Relaxed structures from a DFT study of Zn on Al's site in Al7BN8 (Cm)

They can include metastable forms and reference structures, such as a clean host or a free molecule. Learned potentials proposed many of the starting structures, and made any amorphous part.

A periodic cell (Al41B6N48Zn, charge -1), relaxed in r2SCAN:
96
Lattice="9.7657 0 0.0055 4.8829 -9.1373 0.0027 -0.0177 0 -10.5579" pbc="T T T"
Al 4.87 -3.044 -10.55
Al 5.005 -6.1 -10.53
N 12.888 -6.087 -10.532
N 8.008 -3.045 -10.533
Al 9.886 -3.047 -10.528
N 3.131 -0.006 -10.536
Al 5.003 -0.001 -10.534
N 5.517 -7.645 -9.723
Al 7.358 -7.651 -9.632
N 10.36 -7.589 -9.646
Al 12.248 -7.572 -9.629
Al 2.488 -4.601 -9.641
N 10.371 -4.596 -9.635
N 5.484 -4.541 -9.639
Al 7.364 -4.537 -9.64
Al 7.379 -1.551 -9.639
Al 2.487 -1.491 -9.641
N 5.499 -1.547 -9.638
N 10.373 -1.503 -9.635
Al 9.85 -7.63 -7.853
Al 4.949 -4.594 -7.853
Al 9.824 -4.554 -7.856
Al 4.958 -1.515 -7.858
N 7.934 -7.752 -7.791
Zn 4.894 -7.63 -7.846
N 12.651 -7.456 -7.785
N 3.026 -4.691 -7.803
N 7.919 -4.435 -7.802
N 7.924 -1.638 -7.795
Al 9.849 -1.522 -7.847
N 3.054 -1.415 -7.807
Al 12.26 -9.116 -6.981
Al 7.371 -6.103 -6.981
N 10.55 -6.076 -7.001
B 12.181 -6.106 -7.008
N 5.564 -6.028 -6.95
N 10.422 -3.053 -6.994
Al 2.497 -3.049 -6.988
N 5.706 -3.039 -7.016
B 7.333 -3.043 -7.002
N 0.883 -0.083 -6.971
B 2.453 -0.013 -6.993
N 5.533 -0.012 -6.982
N 12.735 -6.092 -5.386
N 7.863 -3.047 -5.398
N 2.998 -0.004 -5.373
Al 4.875 -6.094 -5.286
N 3.133 -3.046 -5.257
Al 5.014 -3.049 -5.261
Al 9.764 -3.046 -5.279
Al 0.14 0 -5.271
Al 4.884 -0.004 -5.268
N 8.022 0 -5.256
N 8.02 -6.095 -5.245
Al 9.891 -6.092 -5.246
N 5.495 -7.591 -4.351
Al 7.376 -7.585 -4.363
Al 12.27 -7.646 -4.362
Al 7.37 -4.605 -4.37
Al 2.498 -4.539 -4.369
Al 2.494 -1.556 -4.365
N 5.506 -1.503 -4.352
Al 7.385 -1.49 -4.368
N 10.388 -7.641 -4.348
N 5.49 -4.589 -4.345
N 10.382 -4.541 -4.35
N 10.378 -1.556 -4.347
Al 4.967 -7.628 -2.573
Al 9.844 -7.603 -2.574
Al 4.96 -4.554 -2.573
Al 9.843 -4.58 -2.575
Al 4.962 -1.536 -2.577
Al 9.843 -1.518 -2.576
N 12.812 -7.742 -2.512
N 7.926 -7.488 -2.514
N 7.927 -4.691 -2.521
N 3.042 -4.441 -2.519
N 3.045 -1.652 -2.519
N 7.926 -1.398 -2.517
B 12.226 -9.135 -1.709
N 5.712 -6.083 -1.741
B 7.34 -6.089 -1.713
N 10.433 -6.091 -1.713
Al 12.274 -6.092 -1.697
B 2.461 -3.047 -1.716
N 5.549 -3.043 -1.708
Al 7.389 -3.046 -1.7
N 10.595 -3.05 -1.727
N 0.666 -0.013 -1.728
Al 2.503 -0.001 -1.699
N 5.712 0 -1.735
N 12.752 -9.134 -0.115
N 7.874 -6.084 -0.122
N 2.988 -3.046 -0.122
Al 4.893 -9.133 0.002
Al 9.765 -6.091 0.004

A periodic cell (Al41B6N48Zn, charge +1, atomic moments summing to 1.5 μB), relaxed in r2SCAN:
96
Lattice="9.7657 0 0.0055 4.8829 -9.1373 0.0027 -0.0177 0 -10.5579" pbc="T T T"
Al 4.991 -6.083 -10.521
N 12.885 -6.103 -10.52
N 8.009 -3.07 -10.533
Al 9.883 -3.057 -10.533
Al 4.864 -3.043 -10.538
N 3.134 -0.016 -10.534
Al 4.998 -0.014 -10.538
Al 12.22 -7.657 -9.789
N 5.55 -7.677 -9.743
Al 7.373 -1.578 -9.656
Al 7.419 -7.663 -9.629
N 10.359 -7.588 -9.636
Al 2.473 -4.616 -9.631
N 10.368 -4.6 -9.619
N 5.461 -4.545 -9.606
Al 7.351 -4.547 -9.634
Al 2.488 -1.495 -9.642
N 5.5 -1.546 -9.627
N 10.368 -1.504 -9.635
N 12.863 -7.96 -8.095
Al 9.802 -4.525 -7.862
Al 9.833 -1.551 -7.869
Al 4.964 -1.51 -7.856
N 7.949 -7.734 -7.778
Zn 4.943 -7.6 -7.849
Al 9.878 -7.614 -7.843
Al 4.954 -4.569 -7.823
N 7.909 -4.463 -7.792
N 7.922 -1.743 -7.798
N 3.062 -1.391 -7.801
N 3.004 -4.675 -7.73
N 10.427 -9.133 -6.975
Al 7.378 -6.102 -6.963
N 10.625 -6.029 -6.97
B 7.34 -3.071 -6.997
Al 2.499 -2.971 -6.951
N 5.701 -3.037 -6.999
N 10.43 -3.042 -6.978
N 0.917 -0.086 -6.985
Al 7.367 -0.149 -6.977
B 2.503 -0.006 -6.984
N 5.553 -6.041 -6.942
B 12.089 -5.667 -6.754
N 7.876 -9.126 -5.377
N 12.722 -6.016 -5.395
N 7.862 -3.047 -5.391
Al 9.768 -9.128 -5.256
N 12.907 -9.125 -5.27
Al 4.884 -6.054 -5.259
Al 9.755 -3.036 -5.264
Al 5.015 -9.11 -5.247
N 8.016 -6.082 -5.237
Al 9.869 -6.076 -5.205
N 3.138 -3.019 -5.235
Al 5.019 -3.03 -5.239
N 5.486 -7.563 -4.358
Al 7.374 -7.569 -4.35
Al 12.251 -7.637 -4.372
Al 7.37 -4.591 -4.351
Al 7.381 -1.489 -4.363
N 10.385 -1.533 -4.363
N 10.382 -7.625 -4.349
N 5.49 -4.572 -4.327
Al 2.49 -4.471 -4.3
N 10.381 -4.525 -4.332
Al 2.501 -1.532 -4.344
N 5.503 -1.484 -4.345
Al 4.953 -7.621 -2.578
Al 9.845 -7.604 -2.566
Al 9.83 -4.576 -2.557
Al 4.963 -4.548 -2.551
Al 4.957 -1.535 -2.567
Al 9.842 -1.516 -2.584
N 12.807 -7.724 -2.539
N 7.925 -7.486 -2.51
N 7.918 -4.701 -2.51
N 3.047 -4.431 -2.49
N 3.042 -1.652 -2.505
N 7.925 -1.409 -2.536
Al 7.39 -9.136 -1.696
N 5.71 -6.094 -1.721
B 7.341 -6.1 -1.71
N 10.43 -6.088 -1.704
Al 12.27 -6.086 -1.701
Al 7.385 -3.051 -1.698
B 2.457 -3.042 -1.702
N 5.546 -3.04 -1.693
N 10.594 -3.042 -1.727
N 0.67 -0.003 -1.744
N 5.71 -0.002 -1.738
B 7.343 -0.041 -1.738
N 7.872 -0.053 -0.203
N 7.865 -6.094 -0.111
N 2.982 -3.056 -0.093
Al 9.762 -6.088 0.006
Al 9.767 -0.037 -0.035

A periodic cell (Al41B6N48Zn, charge +3), relaxed in r2SCAN:
96
Lattice="9.7657 0 0.0055 4.8829 -9.1373 0.0027 -0.0177 0 -10.5579" pbc="T T T"
Al 4.834 -3.052 -10.546
N 7.998 -3.054 -10.547
Al 9.87 -3.022 -10.522
N 3.112 -0.012 -10.517
Al 12.093 -7.669 -9.97
N 10.243 -7.575 -9.707
Al 8.046 -7.541 -9.733
Al 7.349 -4.536 -9.651
Al 7.323 -1.6 -9.665
Al 2.454 -4.591 -9.614
N 5.45 -4.585 -9.614
N 10.36 -4.568 -9.616
N 5.459 -1.568 -9.621
Al 2.47 -1.471 -9.594
N 10.348 -1.444 -9.601
N 4.584 -7.932 -8.982
N 13.191 -8.06 -8.444
N 8.029 -7.282 -7.968
Al 9.795 -4.514 -7.863
Al 9.872 -7.526 -7.83
Al 4.959 -4.591 -7.817
N 7.911 -4.305 -7.813
N 7.912 -1.66 -7.832
Al 9.809 -1.582 -7.827
Al 4.99 -1.492 -7.836
Zn 6.029 -7.762 -7.692
N 3.017 -4.712 -7.738
N 3.075 -1.433 -7.717
N 10.494 -9.056 -7.04
N 10.646 -6.013 -6.978
N 10.435 -3.073 -6.974
N 5.698 -3.025 -7.01
B 7.33 -3.026 -7.004
Al 7.457 -0.063 -7.011
N 5.607 -6.019 -6.938
Al 7.43 -5.864 -6.942
Al 2.498 -3.06 -6.93
N 0.958 -0.314 -6.804
B 12.096 -5.666 -6.744
B 2.398 -0.518 -6.663
N 12.728 -6.03 -5.408
N 7.864 -3.032 -5.412
N 12.905 -9.106 -5.289
Al 4.894 -6.087 -5.28
Al 9.76 -3.033 -5.253
N 3.035 -0.075 -5.349
Al 4.931 -0.001 -5.29
N 8.034 -6.069 -5.233
Al 9.882 -6.068 -5.204
N 3.132 -3.037 -5.218
Al 5.014 -3.045 -5.249
Al 0.113 -0.018 -5.182
N 5.498 -7.587 -4.356
Al 7.38 -7.58 -4.376
N 10.373 -7.631 -4.377
Al 12.24 -7.631 -4.386
Al 7.364 -4.579 -4.353
N 5.505 -1.498 -4.371
Al 7.376 -1.491 -4.392
N 5.486 -4.59 -4.34
Al 2.493 -4.488 -4.296
N 10.391 -4.522 -4.34
Al 2.485 -1.59 -4.266
N 10.374 -1.557 -4.284
N 12.792 -7.718 -2.562
Al 4.935 -7.615 -2.59
Al 9.815 -7.603 -2.606
Al 4.957 -4.539 -2.574
Al 9.815 -4.548 -2.587
Al 4.936 -1.551 -2.601
N 7.901 -1.403 -2.562
N 7.902 -7.487 -2.52
N 7.9 -4.688 -2.529
N 3.046 -4.411 -2.485
N 3.021 -1.651 -2.456
Al 9.816 -1.512 -2.541
N 10.423 -6.078 -1.771
Al 12.25 -6.066 -1.775
B 7.288 -0.079 -1.806
N 5.666 -0.009 -1.793
N 5.509 -9.102 -1.658
Al 7.355 -9.121 -1.682
N 5.685 -6.105 -1.702
B 7.346 -6.075 -1.745
B 2.439 -3.027 -1.682
N 5.529 -3.039 -1.692
Al 7.367 -3.045 -1.715
N 10.578 -3.036 -1.701
N 7.749 -0.089 -0.273
N 7.878 -6.037 -0.204
Al 9.805 -5.968 -0.085
N 2.959 -3.039 -0.058
N 12.817 -6.092 0.002
Al 4.884 -5.989 -0.041
Al 5.018 -0.092 -0.048
Al 9.598 -0.096 -0.039

A periodic cell (Al41B6N48Zn, charge +3, atomic moments summing to 1.4 μB), relaxed in r2SCAN:
96
Lattice="9.7657 0 0.0055 4.8829 -9.1373 0.0027 -0.0177 0 -10.5579" pbc="T T T"
N 8.001 -3.059 -10.55
Al 4.837 -3.057 -10.548
Al 9.874 -3.04 -10.525
N 3.113 -0.017 -10.509
Al 12.088 -7.655 -9.966
N 10.242 -7.58 -9.699
Al 8.053 -7.544 -9.728
Al 7.321 -1.612 -9.658
Al 2.459 -4.595 -9.617
N 5.454 -4.575 -9.603
N 10.364 -4.58 -9.616
Al 7.352 -4.538 -9.646
N 5.459 -1.572 -9.621
Al 2.471 -1.486 -9.598
N 10.358 -1.491 -9.597
N 4.549 -7.88 -9.082
N 13.191 -7.981 -8.416
N 8.02 -7.296 -7.959
Al 9.8 -4.515 -7.861
Al 9.87 -7.52 -7.824
Al 4.963 -4.582 -7.81
N 7.918 -4.312 -7.811
N 7.909 -1.677 -7.826
Al 9.805 -1.598 -7.835
Al 4.99 -1.496 -7.835
Zn 6.008 -7.726 -7.707
N 3.021 -4.706 -7.738
N 3.075 -1.436 -7.72
N 10.489 -9.055 -7.046
N 10.649 -6.011 -6.975
N 10.437 -3.073 -6.965
N 5.699 -3.022 -7.004
B 7.339 -3.022 -7.01
Al 7.45 -0.07 -7.043
N 5.61 -6.014 -6.933
Al 7.436 -5.862 -6.939
Al 2.499 -3.06 -6.926
N 0.95 -0.282 -6.855
B 12.102 -5.667 -6.747
B 2.4 -0.509 -6.689
N 12.731 -6.026 -5.405
N 7.865 -3.033 -5.408
N 3.023 -0.075 -5.367
N 12.904 -9.098 -5.315
Al 4.895 -6.083 -5.274
Al 4.926 0.001 -5.295
N 8.037 -6.069 -5.229
Al 9.884 -6.066 -5.203
N 3.136 -3.036 -5.216
Al 5.019 -3.044 -5.243
Al 9.759 -3.033 -5.249
Al 0.112 -0.009 -5.202
N 5.495 -7.589 -4.351
Al 7.378 -7.578 -4.376
N 10.372 -7.633 -4.377
Al 12.24 -7.631 -4.392
Al 7.364 -4.58 -4.351
N 5.507 -1.49 -4.372
Al 7.379 -1.485 -4.399
N 5.486 -4.591 -4.33
Al 2.495 -4.486 -4.296
N 10.392 -4.522 -4.337
Al 2.486 -1.587 -4.272
N 10.374 -1.544 -4.294
N 12.788 -7.726 -2.563
Al 4.932 -7.622 -2.576
Al 9.812 -7.607 -2.605
Al 9.813 -4.552 -2.587
Al 4.957 -4.547 -2.561
Al 4.935 -1.55 -2.602
N 7.902 -1.4 -2.563
N 7.897 -7.494 -2.518
N 7.897 -4.692 -2.526
N 3.045 -4.41 -2.487
N 3.018 -1.649 -2.46
Al 9.818 -1.505 -2.54
N 10.424 -6.082 -1.771
Al 12.253 -6.066 -1.779
B 7.291 -0.074 -1.801
N 5.668 -0.01 -1.79
Al 7.352 -9.124 -1.672
N 5.682 -6.113 -1.681
B 7.343 -6.078 -1.737
B 2.44 -3.032 -1.685
N 5.529 -3.038 -1.695
Al 7.367 -3.046 -1.716
N 10.577 -3.039 -1.707
N 5.503 -9.104 -1.628
N 7.749 -0.085 -0.256
N 7.88 -6.041 -0.199
Al 9.805 -5.975 -0.085
N 2.965 -3.046 -0.063
N 12.821 -6.092 -0.007
Al 4.892 -5.998 0
Al 5.019 -0.097 -0.047
Al 9.603 -0.137 0.004

A periodic cell (Al41B6N48Zn, atomic moments summing to 0.7 μB), relaxed in r2SCAN:
96
Lattice="9.7657 0 0.0055 4.8829 -9.1373 0.0027 -0.0177 0 -10.5579" pbc="T T T"
Al 4.991 -6.091 -10.53
Al 9.739 -6.096 -10.547
N 12.882 -6.084 -10.528
N 8.007 -3.051 -10.523
Al 9.884 -3.053 -10.524
Al 4.866 -3.045 -10.543
N 3.127 -0.01 -10.527
Al 4.999 -0.006 -10.529
N 5.491 -7.66 -9.719
Al 12.233 -7.573 -9.662
Al 7.358 -7.665 -9.627
N 10.355 -7.592 -9.63
Al 2.476 -4.599 -9.639
N 10.359 -4.602 -9.623
N 5.477 -4.546 -9.624
Al 7.357 -4.54 -9.634
Al 7.37 -1.558 -9.639
Al 2.488 -1.496 -9.635
N 5.492 -1.549 -9.626
N 10.372 -1.507 -9.628
N 7.914 -7.748 -7.788
Zn 4.923 -7.633 -7.841
Al 9.824 -7.621 -7.847
N 12.668 -7.423 -7.794
N 3.017 -4.688 -7.795
Al 4.932 -4.575 -7.847
Al 9.818 -4.557 -7.846
N 7.9 -4.444 -7.786
N 7.924 -1.635 -7.797
Al 4.96 -1.512 -7.849
Al 9.844 -1.535 -7.849
N 3.053 -1.41 -7.791
N 10.427 -9.129 -6.983
Al 7.373 -6.113 -6.963
N 10.555 -6.082 -6.997
B 12.191 -6.072 -6.986
B 7.328 -3.054 -6.981
N 10.42 -3.054 -6.985
Al 2.495 -3.044 -6.972
N 5.705 -3.038 -7.004
N 0.886 -0.076 -6.967
B 2.462 -0.032 -6.974
Al 7.385 -0.003 -6.966
N 5.54 -6.027 -6.928
N 12.732 -6.087 -5.382
N 7.861 -3.046 -5.391
N 3 -0.006 -5.375
Al 9.77 -9.134 -5.258
Al 9.76 -3.045 -5.27
Al 5.026 -9.135 -5.245
N 12.911 -9.13 -5.246
Al 4.867 -6.083 -5.244
N 8.015 -6.094 -5.236
Al 9.887 -6.09 -5.237
N 3.136 -3.046 -5.247
Al 5.013 -3.044 -5.245
Al 7.379 -7.586 -4.35
Al 12.261 -7.643 -4.351
Al 7.373 -4.602 -4.353
Al 2.491 -4.532 -4.357
Al 2.497 -1.558 -4.355
Al 7.385 -1.49 -4.359
N 5.497 -7.587 -4.342
N 10.383 -7.636 -4.341
N 5.494 -4.584 -4.333
N 10.376 -4.541 -4.344
N 10.38 -1.554 -4.343
N 5.505 -1.495 -4.347
Al 4.958 -7.63 -2.565
Al 9.837 -7.605 -2.565
Al 4.954 -4.552 -2.563
Al 9.835 -4.58 -2.567
Al 4.958 -1.535 -2.57
Al 9.839 -1.52 -2.571
N 12.805 -7.741 -2.506
N 7.92 -7.491 -2.504
N 7.921 -4.695 -2.508
N 3.037 -4.443 -2.512
N 3.041 -1.655 -2.511
N 7.922 -1.4 -2.511
N 5.704 -6.088 -1.732
B 7.333 -6.098 -1.705
N 10.422 -6.091 -1.704
Al 12.263 -6.09 -1.694
B 2.456 -3.051 -1.711
N 10.591 -3.05 -1.724
N 5.544 -3.043 -1.7
Al 7.383 -3.048 -1.691
N 0.662 -0.013 -1.725
Al 2.501 -0.006 -1.693
N 5.707 0 -1.729
B 7.336 -0.002 -1.712
N 7.857 -6.097 -0.108
N 2.985 -3.049 -0.112
N 7.864 -0.003 -0.112
Al 9.765 -0.021 -0.006

A periodic cell (Al41B6N48Zn, charge +2, atomic moments summing to 0.7 μB), relaxed in r2SCAN:
96
Lattice="9.7657 0 0.0055 4.8829 -9.1373 0.0027 -0.0177 0 -10.5579" pbc="T T T"
Al 4.836 -6.132 -10.465
Al 4.833 -3.085 -10.535
N 7.983 -3.069 -10.548
Al 9.857 -3.035 -10.523
Al 9.597 -0.078 -10.533
N 3.123 -0.024 -10.514
Al 12.112 -7.652 -9.947
Al 8.029 -7.557 -9.715
N 10.237 -7.582 -9.707
Al 7.322 -1.608 -9.662
Al 2.441 -4.593 -9.62
N 5.434 -4.612 -9.606
Al 7.332 -4.555 -9.646
N 10.346 -4.571 -9.612
N 5.456 -1.587 -9.62
Al 2.462 -1.48 -9.597
N 10.349 -1.488 -9.607
N 4.674 -7.773 -9.243
N 13.245 -7.968 -8.487
N 8.047 -7.297 -7.951
Al 9.789 -4.51 -7.859
Zn 5.967 -7.736 -7.783
Al 9.889 -7.513 -7.829
Al 4.97 -4.6 -7.806
N 7.908 -4.318 -7.806
N 7.913 -1.676 -7.827
Al 9.812 -1.581 -7.84
Al 5.005 -1.487 -7.831
N 3.019 -4.699 -7.734
N 3.08 -1.426 -7.716
N 10.523 -9.045 -7.053
Al 7.514 -0.021 -7.082
N 10.654 -6 -6.971
N 10.434 -3.066 -6.966
N 5.695 -3.022 -7.001
B 7.336 -3.023 -7.015
N 5.614 -6.019 -6.914
Al 7.43 -5.883 -6.935
Al 2.498 -3.051 -6.929
N 0.955 -0.28 -6.839
B 12.104 -5.653 -6.746
B 2.393 -0.497 -6.688
N 12.729 -6.018 -5.405
N 7.863 -3.033 -5.405
N 3.031 -0.072 -5.367
Al 9.823 -9.134 -5.305
N 12.912 -9.092 -5.32
Al 4.901 -6.083 -5.27
N 8.038 -6.071 -5.22
Al 9.884 -6.065 -5.203
N 3.134 -3.033 -5.216
Al 5.02 -3.049 -5.238
Al 9.757 -3.029 -5.249
Al 0.12 -0.003 -5.2
Al 7.375 -7.582 -4.371
N 10.374 -7.633 -4.379
Al 12.246 -7.628 -4.393
N 5.506 -1.49 -4.373
Al 7.38 -1.478 -4.411
N 5.495 -7.586 -4.336
N 5.479 -4.592 -4.31
Al 7.357 -4.582 -4.347
Al 2.494 -4.482 -4.293
N 10.389 -4.518 -4.336
Al 2.486 -1.582 -4.272
N 10.373 -1.544 -4.29
N 12.787 -7.722 -2.564
Al 4.935 -7.622 -2.557
Al 9.81 -7.612 -2.606
Al 9.803 -4.552 -2.586
Al 4.935 -1.558 -2.599
N 7.896 -1.405 -2.569
N 7.897 -7.501 -2.517
N 7.889 -4.694 -2.522
Al 4.955 -4.568 -2.532
N 3.039 -4.408 -2.488
N 3.018 -1.651 -2.46
Al 9.813 -1.504 -2.537
N 10.412 -6.082 -1.782
Al 12.242 -6.063 -1.777
B 7.289 -0.084 -1.792
N 5.665 -0.016 -1.794
Al 7.348 -9.127 -1.671
B 7.328 -6.088 -1.712
B 2.435 -3.036 -1.683
N 5.522 -3.044 -1.686
Al 7.359 -3.049 -1.716
N 10.569 -3.041 -1.704
N 5.502 -9.117 -1.631
N 5.667 -6.124 -1.639
N 7.743 -0.097 -0.264
N 7.889 -6.052 -0.192
Al 9.817 -5.977 -0.085
N 2.958 -3.042 -0.06
N 12.77 -6.065 -0.02
Al 5.033 -0.1 -0.042

A periodic cell (Al41B6N48Zn, charge -3), relaxed in r2SCAN:
96
Lattice="9.7657 0 0.0055 4.8829 -9.1373 0.0027 -0.0177 0 -10.5579" pbc="T T T"
Al 9.867 -9.129 -10.527
Al 4.987 -6.12 -10.53
N 12.87 -6.084 -10.514
Al 9.889 -3.053 -10.542
N 3.114 -0.024 -10.517
N 5.508 -7.661 -9.717
N 5.489 -4.555 -9.655
Al 7.373 -4.547 -9.704
Al 7.385 -1.551 -9.702
N 5.501 -1.543 -9.653
Al 7.346 -7.671 -9.606
N 10.348 -7.585 -9.625
Al 12.236 -7.566 -9.602
Al 2.491 -4.593 -9.633
N 10.377 -4.596 -9.628
Al 2.491 -1.515 -9.633
N 10.379 -1.515 -9.627
Al 4.951 -4.591 -7.866
N 7.921 -4.457 -7.875
N 7.925 -1.625 -7.868
Al 4.957 -1.521 -7.872
N 7.922 -7.757 -7.765
Zn 4.899 -7.634 -7.827
Al 9.837 -7.632 -7.834
N 12.643 -7.467 -7.758
N 3.028 -4.694 -7.799
Al 9.822 -4.553 -7.848
Al 9.846 -1.54 -7.839
N 3.056 -1.43 -7.802
B 7.342 -3.052 -7.074
N 5.688 -3.04 -7.059
Al 7.384 -6.073 -6.96
N 10.551 -6.083 -6.994
B 12.194 -6.127 -6.988
Al 2.493 -3.058 -6.965
N 10.416 -3.063 -6.96
N 0.884 -0.098 -6.958
B 2.453 -0.014 -6.966
N 5.533 -0.022 -6.984
Al 7.381 -0.017 -6.967
N 5.575 -6.011 -6.945
N 7.837 -3.053 -5.605
N 12.757 -6.108 -5.38
N 3.018 -0.002 -5.369
Al 4.906 -6.082 -5.27
Al 5.056 -3.053 -5.267
Al 0.143 -0.011 -5.256
Al 4.911 -0.021 -5.254
N 8.022 -6.057 -5.216
Al 9.889 -6.093 -5.237
N 3.16 -3.052 -5.249
Al 9.707 -3.054 -5.209
N 8.027 -0.048 -5.233
N 10.417 -4.57 -4.352
Al 2.518 -4.548 -4.355
Al 12.278 -7.673 -4.349
N 5.501 -7.594 -4.347
Al 7.386 -7.57 -4.347
N 10.392 -7.645 -4.344
N 5.523 -4.584 -4.341
Al 7.448 -4.474 -4.282
Al 2.513 -1.562 -4.35
Al 7.461 -1.631 -4.282
N 5.535 -1.514 -4.349
N 10.414 -1.542 -4.349
Al 4.948 -7.659 -2.566
Al 9.825 -7.585 -2.566
Al 5.006 -4.571 -2.567
Al 9.745 -4.512 -2.602
Al 9.745 -1.596 -2.603
Al 5.008 -1.529 -2.57
N 12.799 -7.672 -2.505
N 7.918 -7.571 -2.504
N 3.075 -4.437 -2.508
N 3.078 -1.671 -2.508
N 7.866 -4.917 -2.411
N 7.865 -1.182 -2.409
Al 7.48 -3.05 -1.898
N 10.563 -9.092 -1.71
B 12.219 -9.066 -1.681
B 7.332 -6.169 -1.682
N 5.681 -6.138 -1.72
N 10.412 -6.053 -1.723
Al 12.255 -6.053 -1.693
B 2.488 -3.055 -1.719
N 10.646 -3.056 -1.707
N 5.595 -3.048 -1.725
N 0.646 -0.063 -1.738
Al 2.487 -0.053 -1.696
N 12.748 -9.089 -0.073
N 7.872 -6.143 -0.08
N 3.024 -3.054 -0.108
N 8.036 -3.05 -0.052
Al 9.761 -6.091 0
Al 4.925 -3.05 -0.018
Al 0.004 -0.009 -0.008

A periodic cell (Al41B6N48Zn, charge -2, atomic moments summing to 0.4 μB), relaxed in r2SCAN:
96
Lattice="9.7657 0 0.0055 4.8829 -9.1373 0.0027 -0.0177 0 -10.5579" pbc="T T T"
Al 9.878 -9.128 -10.53
Al 4.999 -6.106 -10.534
N 12.881 -6.08 -10.524
Al 9.891 -3.046 -10.533
N 3.126 -0.012 -10.528
N 5.515 -7.651 -9.73
Al 7.371 -4.54 -9.674
Al 7.383 -1.544 -9.673
Al 7.353 -7.658 -9.623
N 10.354 -7.58 -9.636
Al 12.242 -7.565 -9.618
Al 2.493 -4.591 -9.638
N 10.377 -4.591 -9.629
N 5.49 -4.544 -9.648
Al 2.492 -1.498 -9.638
N 5.501 -1.54 -9.646
N 10.378 -1.505 -9.63
Al 4.95 -4.586 -7.861
Al 9.824 -4.55 -7.85
Al 4.957 -1.515 -7.866
N 7.927 -7.749 -7.781
Zn 4.901 -7.629 -7.842
Al 9.842 -7.627 -7.845
N 12.645 -7.457 -7.773
N 3.027 -4.688 -7.803
N 7.92 -4.442 -7.84
N 7.923 -1.626 -7.835
Al 9.847 -1.528 -7.842
N 3.055 -1.422 -7.805
Al 12.261 -9.131 -6.974
Al 7.378 -6.085 -6.972
N 10.552 -6.077 -6.999
B 12.189 -6.119 -7
Al 2.495 -3.051 -6.975
N 10.419 -3.054 -6.974
N 5.699 -3.034 -7.039
B 7.338 -3.047 -7.037
N 0.886 -0.091 -6.963
B 2.453 -0.012 -6.978
N 5.532 -0.013 -6.984
N 5.571 -6.01 -6.946
N 7.851 -3.047 -5.51
N 12.749 -6.096 -5.381
N 3.01 -0.001 -5.371
Al 4.893 -6.082 -5.276
N 3.152 -3.046 -5.252
Al 5.038 -3.046 -5.264
Al 0.144 0 -5.264
Al 4.899 -0.009 -5.262
N 8.024 -6.072 -5.232
Al 9.893 -6.09 -5.243
Al 9.739 -3.046 -5.24
N 8.026 -0.02 -5.245
Al 12.274 -7.654 -4.356
Al 7.382 -7.575 -4.357
N 10.401 -4.555 -4.352
Al 2.51 -4.54 -4.362
Al 2.506 -1.556 -4.358
N 5.526 -1.504 -4.35
N 5.499 -7.588 -4.348
N 10.389 -7.64 -4.346
N 5.513 -4.58 -4.342
Al 7.413 -4.543 -4.328
Al 7.427 -1.551 -4.328
N 10.398 -1.541 -4.349
Al 4.955 -7.639 -2.569
Al 9.834 -7.587 -2.569
Al 4.985 -4.559 -2.57
Al 9.793 -4.535 -2.59
Al 9.792 -1.559 -2.591
Al 4.988 -1.527 -2.573
N 12.804 -7.699 -2.509
N 7.921 -7.53 -2.511
N 7.892 -4.82 -2.458
N 3.063 -4.434 -2.515
N 3.065 -1.659 -2.515
N 7.891 -1.265 -2.454
Al 7.444 -3.043 -1.798
N 10.577 -9.107 -1.722
B 12.223 -9.095 -1.698
N 5.697 -6.108 -1.733
B 7.337 -6.127 -1.698
N 10.423 -6.062 -1.72
Al 12.266 -6.066 -1.695
B 2.481 -3.046 -1.716
N 5.579 -3.041 -1.719
N 10.627 -3.048 -1.713
N 0.655 -0.038 -1.738
Al 2.495 -0.026 -1.698
N 12.751 -9.105 -0.094
N 7.875 -6.112 -0.101
N 3.012 -3.045 -0.116
Al 9.765 -6.085 0.001
Al 4.913 -3.043 -0.007
N 8.034 -3.043 -0.015
Al 0.008 0 -0.009
